Relaxed structures: P6422 TaSi2(0001) on P63/mmc BN(0001)

1 cell of TaSi2(0001) on 4 of BN(0001), with [2-1-10] along [11-20]; the film is strained by +5.0% and +5.0% in the plane and −1.8% along its normal. The learned potential PET-MAD placed the film on the substrate, for up to three pairs of terminations. DFT then relaxed up to 6 Å on each side of the interface, with the rest of the substrate held and the rest of the film rigid, and the same atoms of each slab alone.

The interface (24 B, 24 N, 12 Si and 6 Ta atoms), relaxed in r2SCAN+rVV10:
66
Lattice="5.0046 0 0 -2.5023 4.3341 0 0 0 44.8" pbc="T T F"
N 1.268 0.723 7.255
N 3.77 0.723 7.255
B 0.017 1.445 7.256
B 2.519 1.445 7.256
N 0.016 2.89 7.255
N 2.519 2.89 7.255
B -1.234 3.612 7.256
B 1.268 3.612 7.256
B 1.242 0.713 10.579
B 3.744 0.713 10.579
N -0.01 1.436 10.579
N 2.493 1.436 10.579
B -0.01 2.88 10.579
B 2.493 2.88 10.579
N -1.261 3.603 10.579
N 1.241 3.603 10.579
N 1.251 0.722 13.947
N 3.753 0.722 13.947
B 0 1.445 13.947
B 2.502 1.445 13.947
N 0 2.889 13.947
N 2.502 2.889 13.947
B -1.251 3.612 13.947
B 1.251 3.612 13.947
B 1.251 0.722 17.183
B 3.753 0.722 17.183
N 0 1.445 17.183
N 2.502 1.445 17.183
B 0 2.889 17.183
B 2.502 2.889 17.183
N -1.251 3.612 17.183
N 1.251 3.612 17.183
N 1.249 0.736 20.516
N 3.752 0.736 20.515
B -0.002 1.458 20.511
B 2.501 1.459 20.516
N -0.002 2.903 20.517
N 2.5 2.903 20.512
B -1.253 3.625 20.516
B 1.249 3.625 20.517
N 2.499 1.482 23.773
B 2.499 2.926 23.813
N -1.253 3.65 23.79
N 1.248 3.649 23.765
B 1.259 0.756 23.868
B 3.741 0.754 23.87
B 0 2.939 23.869
N -0.003 1.482 24.039
Si 2.65 0.062 26.845
Si 2.319 2.897 26.832
Ta -0.013 1.475 26.896
Si 3.656 0.822 28.96
Si 1.314 2.144 28.957
Ta -1.273 3.654 28.958
Si 1.313 0.805 31.117
Si 3.66 2.163 31.116
Ta 1.237 3.65 31.109
Si 2.484 0.095 33.264
Ta -0.018 1.483 33.269
Si 2.495 2.871 33.263
Si 3.684 0.796 35.395
Si 1.293 2.171 35.393
Ta -1.264 3.647 35.413
Ta 1.23 3.647 37.422
Si 1.198 0.858 37.548
Si 3.775 2.108 37.551

The strained slab of P6422 TaSi2(0001) alone (12 Si and 6 Ta atoms), relaxed in r2SCAN+rVV10:
18
Lattice="5.0046 0 0 -2.5023 4.3341 0 0 0 24" pbc="T T F"
Si 2.675 0.036 6.574
Si 2.325 2.935 6.575
Ta -0.003 1.486 6.758
Ta -1.253 3.651 8.737
Si 3.647 0.824 8.765
Si 1.354 2.145 8.765
Si 1.314 0.802 10.912
Si 3.688 2.167 10.911
Ta 1.25 3.651 10.91
Si 2.498 0.096 13.065
Ta -0.003 1.485 13.07
Si 2.509 2.872 13.064
Si 3.699 0.797 15.196
Si 1.308 2.172 15.194
Ta -1.25 3.648 15.215
Ta 1.245 3.648 17.223
Si 1.213 0.86 17.349
Si -1.215 2.11 17.352
